Relaxed structures: P6422 TaSi2(10-10) on P-3m1 ZrSe2(0001)

4 cells of TaSi2(10-10) on 10 of ZrSe2(0001), with [0001] along [1-100]; the film is strained by +0.3% and −0.5% in the plane and +0.2% along its normal. The learned potential PET-MAD placed the film on the substrate, for up to three pairs of terminations. DFT then relaxed up to 6 Å on each side of the interface, with the rest of the substrate held and the rest of the film rigid, and the same atoms of each slab alone.

The interface (80 Se, 72 Si, 36 Ta and 40 Zr atoms), relaxed in r2SCAN+rVV10:
228
Lattice="0 6.5747 0 -18.9795 0 0 0 0 48" pbc="T T F"
Se -17.08 1.095 6.596
Se -13.284 1.095 6.596
Se -9.488 1.095 6.596
Se -5.692 1.095 6.596
Se -1.897 1.095 6.596
Se -15.182 4.383 6.596
Se -11.386 4.383 6.596
Se -7.59 4.383 6.596
Se -3.795 4.383 6.596
Se 0.001 4.383 6.596
Zr -17.087 3.279 8.158
Zr -13.291 3.279 8.158
Zr -9.495 3.279 8.158
Zr -5.699 3.279 8.158
Zr -1.903 3.279 8.158
Zr -15.189 6.566 8.158
Zr -11.393 6.566 8.158
Zr -7.597 6.566 8.158
Zr -3.801 6.566 8.158
Zr -0.005 6.566 8.158
Se -15.185 2.193 9.716
Se -11.389 2.193 9.716
Se -7.593 2.193 9.716
Se -3.797 2.193 9.716
Se -0.002 2.193 9.716
Se -17.083 5.48 9.716
Se -13.287 5.48 9.716
Se -9.491 5.48 9.716
Se -5.695 5.48 9.716
Se -1.899 5.48 9.716
Se -17.081 1.096 12.734
Se -13.286 1.096 12.734
Se -9.49 1.096 12.734
Se -5.694 1.096 12.734
Se -1.898 1.096 12.734
Se -15.184 4.383 12.734
Se -11.388 4.383 12.734
Se -7.592 4.383 12.734
Se -3.796 4.383 12.734
Se 0 4.383 12.734
Zr -15.184 0 14.302
Zr -11.388 0 14.302
Zr -7.592 0 14.302
Zr -3.796 0 14.302
Zr 0 0 14.302
Zr -17.081 3.287 14.302
Zr -13.286 3.287 14.302
Zr -9.49 3.287 14.302
Zr -5.694 3.287 14.302
Zr -1.898 3.287 14.302
Se -15.184 2.192 15.869
Se -11.388 2.192 15.869
Se -7.592 2.192 15.869
Se -3.796 2.192 15.869
Se 0 2.192 15.869
Se -17.081 5.479 15.869
Se -13.286 5.479 15.869
Se -9.49 5.479 15.869
Se -5.694 5.479 15.869
Se -1.898 5.479 15.869
Se -17.081 1.096 18.927
Se -13.286 1.096 18.927
Se -9.49 1.096 18.927
Se -5.694 1.096 18.927
Se -1.898 1.096 18.927
Se -15.184 4.383 18.927
Se -11.388 4.383 18.927
Se -7.592 4.383 18.927
Se -3.796 4.383 18.927
Se 0 4.383 18.927
Zr -15.184 0 20.494
Zr -11.388 0 20.494
Zr -7.592 0 20.494
Zr -3.796 0 20.494
Zr 0 0 20.494
Zr -17.081 3.287 20.494
Zr -13.286 3.287 20.494
Zr -9.49 3.287 20.494
Zr -5.694 3.287 20.494
Zr -1.898 3.287 20.494
Se -15.184 2.192 22.062
Se -11.388 2.192 22.062
Se -7.592 2.192 22.062
Se -3.796 2.192 22.062
Se 0 2.192 22.062
Se -17.081 5.479 22.062
Se -13.286 5.479 22.062
Se -9.49 5.479 22.062
Se -5.694 5.479 22.062
Se -1.898 5.479 22.062
Se -7.609 4.354 24.909
Se -9.583 1.057 25.02
Se -5.657 1.097 25
Se -15.2 4.375 25.039
Se -3.743 4.373 25.037
Se -0.076 4.373 25.043
Se -17.124 1.055 25.058
Se -13.304 1.07 25.12
Se -1.939 1.091 25.118
Se -11.469 4.389 25.055
Zr -7.599 6.512 26.428
Zr -9.502 3.299 26.485
Zr -5.702 3.318 26.496
Zr -17.136 3.306 26.555
Zr -3.841 6.506 26.6
Zr -15.226 6.559 26.608
Zr -0.032 6.554 26.601
Zr -13.347 3.29 26.67
Zr -1.907 3.279 26.702
Zr -11.416 6.533 26.659
Se -7.602 2.108 28.047
Se -11.333 2.205 28.216
Se -3.916 2.153 28.208
Se -9.372 5.391 28.196
Se -17.125 5.481 28.225
Se -5.847 5.458 28.195
Se -18.939 2.182 28.274
Se -15.307 2.22 28.279
Se -13.353 5.468 28.286
Se -1.95 5.494 28.32
Ta -17.134 3.547 30.09
Ta -12.459 3.663 30.136
Ta -7.744 3.702 30.092
Ta -2.936 3.638 30.175
Si -13.505 1.519 30.898
Si -8.794 1.592 30.948
Si -11.36 5.777 30.876
Si -6.604 5.79 30.919
Si -18.248 1.48 30.951
Si -4.024 1.53 30.984
Si -16.111 5.686 30.975
Si -1.861 5.766 30.962
Si -5.347 3.65 31.248
Si -14.797 3.613 31.291
Si -0.54 3.63 31.256
Si -10.1 3.669 31.269
Ta -15.919 1.415 32.183
Ta -11.193 1.448 32.187
Ta -6.462 1.464 32.178
Ta -1.7 1.46 32.178
Ta -18.425 5.809 32.195
Ta -13.692 5.827 32.199
Ta -4.186 5.821 32.17
Ta -8.931 5.856 32.167
Si -17.172 3.615 32.895
Si -12.44 3.639 32.888
Si -2.945 3.639 32.919
Si -7.708 3.656 32.88
Si -18.283 1.446 33.582
Si -13.538 1.463 33.571
Si -8.804 1.475 33.574
Si -4.059 1.455 33.586
Si -16.082 5.801 33.587
Si -11.338 5.813 33.56
Si -6.594 5.827 33.572
Si -1.838 5.822 33.589
Ta -14.809 3.628 34.197
Ta -10.069 3.649 34.195
Ta -5.325 3.647 34.175
Ta -0.571 3.628 34.183
Si -16.041 1.444 34.87
Si -11.299 1.446 34.865
Si -6.555 1.452 34.864
Si -1.81 1.451 34.872
Si -18.323 5.824 34.87
Si -13.573 5.829 34.865
Si -8.831 5.834 34.86
Si -4.087 5.825 34.867
Si -17.182 3.632 35.535
Si -12.437 3.636 35.536
Si -7.696 3.643 35.531
Si -2.95 3.637 35.534
Ta -18.369 1.443 36.291
Ta -13.624 1.443 36.291
Ta -8.879 1.443 36.291
Ta -4.134 1.443 36.291
Ta -15.995 5.832 36.289
Ta -11.25 5.832 36.289
Ta -6.506 5.832 36.289
Ta -1.761 5.832 36.289
Si -14.811 3.638 37.054
Si -10.066 3.638 37.054
Si -5.321 3.638 37.054
Si -0.576 3.638 37.054
Si -15.95 1.465 37.669
Si -11.206 1.465 37.669
Si -6.461 1.465 37.669
Si -1.716 1.465 37.669
Si -18.414 5.809 37.671
Si -13.669 5.809 37.671
Si -8.924 5.809 37.671
Si -4.179 5.809 37.671
Ta -17.184 3.636 38.322
Ta -12.44 3.636 38.322
Ta -7.695 3.636 38.322
Ta -2.95 3.636 38.322
Si -18.446 1.427 38.945
Si -13.701 1.427 38.945
Si -8.956 1.427 38.945
Si -4.212 1.427 38.945
Si -15.921 5.846 38.941
Si -11.176 5.846 38.941
Si -6.431 5.846 38.941
Si -1.686 5.846 38.941
Si -14.81 3.636 39.747
Si -10.065 3.636 39.747
Si -5.32 3.636 39.747
Si -0.575 3.636 39.747
Ta -16.057 1.437 40.37
Ta -11.312 1.437 40.37
Ta -6.567 1.437 40.37
Ta -1.822 1.437 40.37
Ta -18.306 5.832 40.372
Ta -13.561 5.832 40.372
Ta -8.816 5.832 40.372
Ta -4.071 5.832 40.372
Si -17.183 3.633 41.097
Si -12.438 3.633 41.097
Si -7.693 3.633 41.097
Si -2.948 3.633 41.097
Si -18.542 1.655 41.53
Si -13.797 1.655 41.53
Si -9.052 1.655 41.53
Si -4.307 1.655 41.53
Si -15.824 5.608 41.521
Si -11.079 5.608 41.521
Si -6.334 5.608 41.521
Si -1.589 5.608 41.521

The strained slab of P6422 TaSi2(10-10) alone (72 Si and 36 Ta atoms), relaxed in r2SCAN+rVV10:
108
Lattice="0 6.5747 0 -18.9795 0 0 0 0 25.6" pbc="T T F"
Ta -17.22 3.649 7.187
Ta -2.985 3.648 7.188
Ta -12.476 3.655 7.187
Ta -7.731 3.652 7.188
Si -18.265 1.426 7.519
Si -13.521 1.431 7.522
Si -8.777 1.429 7.521
Si -4.032 1.426 7.519
Si -16.174 5.872 7.508
Si -11.428 5.877 7.506
Si -6.682 5.874 7.507
Si -1.937 5.87 7.509
Si -14.847 3.637 8.201
Si -10.103 3.636 8.201
Si -5.357 3.637 8.201
Si -0.612 3.638 8.201
Ta -16.01 1.451 8.973
Ta -11.265 1.451 8.973
Ta -6.521 1.452 8.973
Ta -1.776 1.452 8.972
Ta -18.423 5.827 8.971
Ta -13.678 5.827 8.97
Ta -8.933 5.826 8.97
Ta -4.188 5.826 8.971
Si -17.217 3.64 9.791
Si -12.472 3.64 9.792
Si -7.727 3.64 9.792
Si -2.982 3.64 9.792
Si -18.338 1.463 10.348
Si -13.594 1.463 10.348
Si -8.849 1.463 10.348
Si -4.104 1.463 10.348
Si -16.097 5.817 10.347
Si -11.352 5.817 10.347
Si -6.607 5.817 10.347
Si -1.862 5.817 10.347
Ta -14.844 3.641 11.057
Ta -10.1 3.641 11.057
Ta -5.355 3.641 11.057
Ta -0.61 3.641 11.057
Si -16.086 1.436 11.672
Si -11.341 1.436 11.672
Si -6.596 1.436 11.672
Si -1.851 1.436 11.672
Si -18.346 5.844 11.673
Si -13.601 5.844 11.673
Si -8.856 5.844 11.673
Si -4.112 5.844 11.673
Si -17.217 3.641 12.373
Si -12.472 3.641 12.373
Si -7.727 3.641 12.373
Si -2.982 3.641 12.373
Ta -18.402 1.446 13.111
Ta -13.657 1.446 13.111
Ta -8.912 1.446 13.111
Ta -4.168 1.446 13.111
Ta -16.029 5.835 13.109
Ta -11.284 5.835 13.109
Ta -6.539 5.835 13.109
Ta -1.794 5.835 13.109
Si -14.844 3.641 13.874
Si -10.099 3.641 13.874
Si -5.354 3.641 13.874
Si -0.61 3.641 13.874
Si -15.984 1.468 14.489
Si -11.239 1.468 14.489
Si -6.494 1.468 14.489
Si -1.749 1.468 14.489
Si -18.447 5.812 14.491
Si -13.702 5.812 14.491
Si -8.957 5.812 14.491
Si -4.213 5.812 14.491
Ta -17.218 3.639 15.142
Ta -12.473 3.639 15.142
Ta -7.728 3.639 15.142
Ta -2.983 3.639 15.142
Si -18.479 1.43 15.765
Si -13.735 1.43 15.765
Si -8.99 1.43 15.765
Si -4.245 1.43 15.765
Si -15.954 5.849 15.761
Si -11.209 5.849 15.761
Si -6.464 5.849 15.761
Si -1.719 5.849 15.761
Si -14.843 3.639 16.567
Si -10.098 3.639 16.567
Si -5.353 3.639 16.567
Si -0.608 3.639 16.567
Ta -16.09 1.44 17.19
Ta -11.345 1.44 17.19
Ta -6.6 1.44 17.19
Ta -1.855 1.44 17.19
Ta -18.339 5.835 17.192
Ta -13.594 5.835 17.192
Ta -8.849 5.835 17.192
Ta -4.104 5.835 17.192
Si -17.216 3.636 17.917
Si -12.471 3.636 17.917
Si -7.726 3.636 17.917
Si -2.981 3.636 17.917
Si -18.575 1.659 18.35
Si -13.83 1.659 18.35
Si -9.085 1.659 18.35
Si -4.34 1.659 18.35
Si -15.857 5.611 18.341
Si -11.112 5.611 18.341
Si -6.367 5.611 18.341
Si -1.622 5.611 18.341

The interface (80 Se, 72 Si, 36 Ta and 40 Zr atoms), relaxed in r2SCAN+rVV10:
228
Lattice="0 6.5747 0 -18.9795 0 0 0 0 50.4" pbc="T T F"
Se -17.08 1.095 7.593
Se -13.284 1.095 7.593
Se -9.488 1.095 7.593
Se -5.692 1.095 7.593
Se -1.897 1.095 7.593
Se -15.182 4.383 7.593
Se -11.386 4.383 7.593
Se -7.59 4.383 7.593
Se -3.795 4.383 7.593
Se 0.001 4.383 7.593
Zr -17.087 3.279 9.155
Zr -13.291 3.279 9.155
Zr -9.495 3.279 9.155
Zr -5.699 3.279 9.155
Zr -1.903 3.279 9.155
Zr -15.189 6.566 9.155
Zr -11.393 6.566 9.155
Zr -7.597 6.566 9.155
Zr -3.801 6.566 9.155
Zr -0.005 6.566 9.155
Se -15.185 2.193 10.713
Se -11.389 2.193 10.713
Se -7.593 2.193 10.713
Se -3.797 2.193 10.713
Se -0.002 2.193 10.713
Se -17.083 5.48 10.713
Se -13.287 5.48 10.713
Se -9.491 5.48 10.713
Se -5.695 5.48 10.713
Se -1.899 5.48 10.713
Se -17.081 1.096 13.732
Se -13.286 1.096 13.732
Se -9.49 1.096 13.732
Se -5.694 1.096 13.732
Se -1.898 1.096 13.732
Se -15.184 4.383 13.732
Se -11.388 4.383 13.732
Se -7.592 4.383 13.732
Se -3.796 4.383 13.732
Se 0 4.383 13.732
Zr -15.184 0 15.299
Zr -11.388 0 15.299
Zr -7.592 0 15.299
Zr -3.796 0 15.299
Zr 0 0 15.299
Zr -17.081 3.287 15.299
Zr -13.286 3.287 15.299
Zr -9.49 3.287 15.299
Zr -5.694 3.287 15.299
Zr -1.898 3.287 15.299
Se -15.184 2.192 16.867
Se -11.388 2.192 16.867
Se -7.592 2.192 16.867
Se -3.796 2.192 16.867
Se 0 2.192 16.867
Se -17.081 5.479 16.867
Se -13.286 5.479 16.867
Se -9.49 5.479 16.867
Se -5.694 5.479 16.867
Se -1.898 5.479 16.867
Se -17.081 1.096 19.924
Se -13.286 1.096 19.924
Se -9.49 1.096 19.924
Se -5.694 1.096 19.924
Se -1.898 1.096 19.924
Se -15.184 4.383 19.924
Se -11.388 4.383 19.924
Se -7.592 4.383 19.924
Se -3.796 4.383 19.924
Se 0 4.383 19.924
Zr -15.184 0 21.491
Zr -11.388 0 21.491
Zr -7.592 0 21.491
Zr -3.796 0 21.491
Zr 0 0 21.491
Zr -17.081 3.287 21.491
Zr -13.286 3.287 21.491
Zr -9.49 3.287 21.491
Zr -5.694 3.287 21.491
Zr -1.898 3.287 21.491
Se -15.184 2.192 23.059
Se -11.388 2.192 23.059
Se -7.592 2.192 23.059
Se -3.796 2.192 23.059
Se 0 2.192 23.059
Se -17.081 5.479 23.059
Se -13.286 5.479 23.059
Se -9.49 5.479 23.059
Se -5.694 5.479 23.059
Se -1.898 5.479 23.059
Se -5.695 1.07 25.926
Se -1.901 1.109 25.891
Se -3.786 4.393 25.885
Se -17.06 1.115 26.038
Se -7.612 4.338 26.017
Se -18.952 4.399 25.96
Se -9.479 1.045 26.118
Se -13.279 1.048 26.186
Se -11.367 4.297 26.206
Se -15.171 4.351 26.158
Zr -3.75 0.022 27.471
Zr -0.083 0.053 27.494
Zr -5.589 3.279 27.468
Zr -1.923 3.327 27.464
Zr -17.222 3.298 27.62
Zr -7.439 6.53 27.551
Zr -13.33 3.237 27.706
Zr -9.344 3.215 27.667
Zr -11.324 6.524 27.672
Zr -15.299 6.568 27.65
Se -3.764 2.175 29.072
Se -5.577 5.414 29.131
Se -1.922 5.474 29.081
Se -7.382 2.112 29.212
Se -0.137 2.174 29.167
Se -17.25 5.499 29.232
Se -15.308 2.184 29.28
Se -11.313 2.155 29.277
Se -13.324 5.499 29.268
Se -9.347 5.453 29.258
Si -6.361 1.854 31.619
Si -18.249 5.741 31.611
Si -11.023 1.84 31.68
Si -1.437 1.848 31.701
Si -15.675 1.852 31.688
Si -8.954 5.744 31.664
Si -4.183 5.725 31.73
Si -13.598 5.752 31.675
Si -2.799 3.79 32.209
Si -16.997 3.794 32.273
Si -12.312 3.795 32.296
Si -7.631 3.799 32.26
Ta -18.152 1.536 32.931
Ta -8.746 1.536 32.935
Ta -3.986 1.553 32.854
Ta -15.87 6.048 32.949
Ta -6.459 6.049 32.922
Ta -1.642 6.035 32.859
Ta -13.435 1.539 32.968
Ta -11.178 6.043 32.976
Si -14.672 3.788 33.59
Si -9.944 3.794 33.591
Si -5.188 3.799 33.56
Si -0.439 3.786 33.568
Si -6.311 1.625 34.312
Si -1.558 1.604 34.312
Si -18.301 5.96 34.317
Si -4.072 5.982 34.312
Si -15.776 1.614 34.361
Si -11.046 1.623 34.362
Si -13.57 5.962 34.361
Si -8.839 5.971 34.355
Ta -17.05 3.788 34.991
Ta -12.307 3.793 35.009
Ta -7.561 3.8 34.982
Ta -2.816 3.792 34.969
Si -18.285 1.593 35.601
Si -13.535 1.597 35.624
Si -8.792 1.601 35.612
Si -4.054 1.602 35.581
Si -15.816 5.984 35.617
Si -11.075 5.987 35.625
Si -6.327 5.992 35.598
Si -1.577 5.985 35.584
Si -14.678 3.792 36.268
Si -9.932 3.792 36.266
Si -5.189 3.797 36.257
Si -0.444 3.791 36.257
Ta -15.863 1.599 37.043
Ta -11.118 1.599 37.043
Ta -6.374 1.599 37.043
Ta -1.629 1.599 37.043
Ta -18.235 5.988 37.04
Ta -13.49 5.988 37.04
Ta -8.745 5.988 37.04
Ta -4 5.988 37.04
Si -17.05 3.793 37.799
Si -12.305 3.793 37.799
Si -7.561 3.793 37.799
Si -2.816 3.793 37.799
Si -18.176 1.598 38.44
Si -13.431 1.598 38.44
Si -8.687 1.598 38.44
Si -3.942 1.598 38.44
Si -15.921 5.988 38.443
Si -11.176 5.988 38.443
Si -6.431 5.988 38.443
Si -1.686 5.988 38.443
Ta -14.679 3.79 39.064
Ta -9.934 3.79 39.064
Ta -5.189 3.79 39.064
Ta -0.444 3.79 39.064
Si -15.901 1.602 39.771
Si -11.156 1.602 39.771
Si -6.411 1.602 39.771
Si -1.667 1.602 39.771
Si -18.201 5.981 39.772
Si -13.456 5.981 39.772
Si -8.711 5.981 39.772
Si -3.966 5.981 39.772
Si -17.047 3.794 40.32
Si -12.302 3.794 40.32
Si -7.558 3.794 40.32
Si -2.813 3.794 40.32
Ta -18.23 1.614 41.14
Ta -13.485 1.614 41.14
Ta -8.741 1.614 41.14
Ta -3.996 1.614 41.14
Ta -15.869 5.973 41.142
Ta -11.124 5.973 41.142
Ta -6.379 5.973 41.142
Ta -1.634 5.973 41.142
Si -14.681 3.792 41.945
Si -9.936 3.792 41.945
Si -5.191 3.792 41.945
Si -0.446 3.792 41.945
Si -15.964 1.539 42.599
Si -11.219 1.539 42.599
Si -6.474 1.539 42.599
Si -1.73 1.539 42.599
Si -18.141 6.038 42.591
Si -13.396 6.038 42.591
Si -8.651 6.038 42.591
Si -3.906 6.038 42.591
Ta -17.056 3.787 42.905
Ta -12.311 3.787 42.905
Ta -7.566 3.787 42.905
Ta -2.822 3.787 42.905

The strained slab of P6422 TaSi2(10-10) alone (72 Si and 36 Ta atoms), relaxed in r2SCAN+rVV10:
108
Lattice="0 6.5747 0 -18.9795 0 0 0 0 25.6" pbc="T T F"
Si -15.727 1.827 7.166
Si -10.982 1.827 7.166
Si -6.238 1.828 7.166
Si -1.493 1.828 7.167
Si -18.377 5.732 7.167
Si -13.632 5.732 7.167
Si -8.887 5.733 7.166
Si -4.142 5.733 7.166
Si -17.053 3.78 7.694
Si -12.308 3.78 7.694
Si -7.563 3.78 7.694
Si -2.818 3.78 7.694
Ta -18.186 1.563 8.361
Ta -13.441 1.563 8.361
Ta -8.696 1.563 8.361
Ta -3.951 1.563 8.361
Ta -15.919 5.996 8.361
Ta -11.174 5.996 8.361
Ta -6.429 5.996 8.361
Ta -1.684 5.996 8.361
Si -14.68 3.779 9.034
Si -9.935 3.779 9.034
Si -5.19 3.779 9.034
Si -0.446 3.779 9.033
Si -15.799 1.605 9.755
Si -11.054 1.605 9.755
Si -6.309 1.605 9.755
Si -1.564 1.605 9.755
Si -18.306 5.953 9.754
Si -13.561 5.953 9.754
Si -8.816 5.953 9.754
Si -4.072 5.953 9.754
Ta -17.053 3.779 10.453
Ta -12.308 3.779 10.453
Ta -7.563 3.779 10.453
Ta -2.818 3.779 10.453
Si -18.291 1.59 11.055
Si -13.546 1.59 11.056
Si -8.801 1.59 11.055
Si -4.056 1.59 11.055
Si -15.815 5.968 11.056
Si -11.07 5.968 11.056
Si -6.325 5.968 11.056
Si -1.581 5.968 11.056
Si -14.681 3.779 11.723
Si -9.936 3.779 11.723
Si -5.191 3.779 11.723
Si -0.446 3.779 11.723
Ta -15.867 1.584 12.489
Ta -11.122 1.584 12.489
Ta -6.377 1.584 12.489
Ta -1.632 1.584 12.489
Ta -18.238 5.973 12.487
Ta -13.493 5.973 12.487
Ta -8.748 5.973 12.487
Ta -4.004 5.973 12.487
Si -17.054 3.779 13.246
Si -12.309 3.779 13.246
Si -7.564 3.779 13.246
Si -2.819 3.779 13.246
Si -18.18 1.584 13.886
Si -13.435 1.584 13.886
Si -8.69 1.584 13.886
Si -3.945 1.584 13.886
Si -15.925 5.974 13.889
Si -11.18 5.974 13.889
Si -6.435 5.974 13.889
Si -1.69 5.974 13.889
Ta -14.682 3.776 14.51
Ta -9.938 3.776 14.51
Ta -5.193 3.776 14.51
Ta -0.448 3.776 14.51
Si -15.905 1.588 15.217
Si -11.16 1.588 15.217
Si -6.415 1.588 15.217
Si -1.67 1.588 15.217
Si -18.204 5.967 15.218
Si -13.459 5.967 15.218
Si -8.714 5.967 15.218
Si -3.969 5.967 15.218
Si -17.051 3.78 15.766
Si -12.306 3.78 15.766
Si -7.561 3.78 15.766
Si -2.816 3.78 15.766
Ta -18.234 1.6 16.587
Ta -13.489 1.6 16.587
Ta -8.744 1.6 16.587
Ta -3.999 1.6 16.587
Ta -15.872 5.958 16.589
Ta -11.127 5.958 16.589
Ta -6.382 5.958 16.589
Ta -1.637 5.958 16.589
Si -14.684 3.777 17.392
Si -9.939 3.777 17.392
Si -5.194 3.777 17.392
Si -0.45 3.777 17.392
Si -15.968 1.525 18.045
Si -11.223 1.525 18.045
Si -6.478 1.525 18.045
Si -1.733 1.525 18.045
Si -18.144 6.023 18.038
Si -13.399 6.023 18.038
Si -8.654 6.023 18.038
Si -3.91 6.023 18.038
Ta -17.06 3.773 18.352
Ta -12.315 3.773 18.352
Ta -7.57 3.773 18.352
Ta -2.825 3.773 18.352
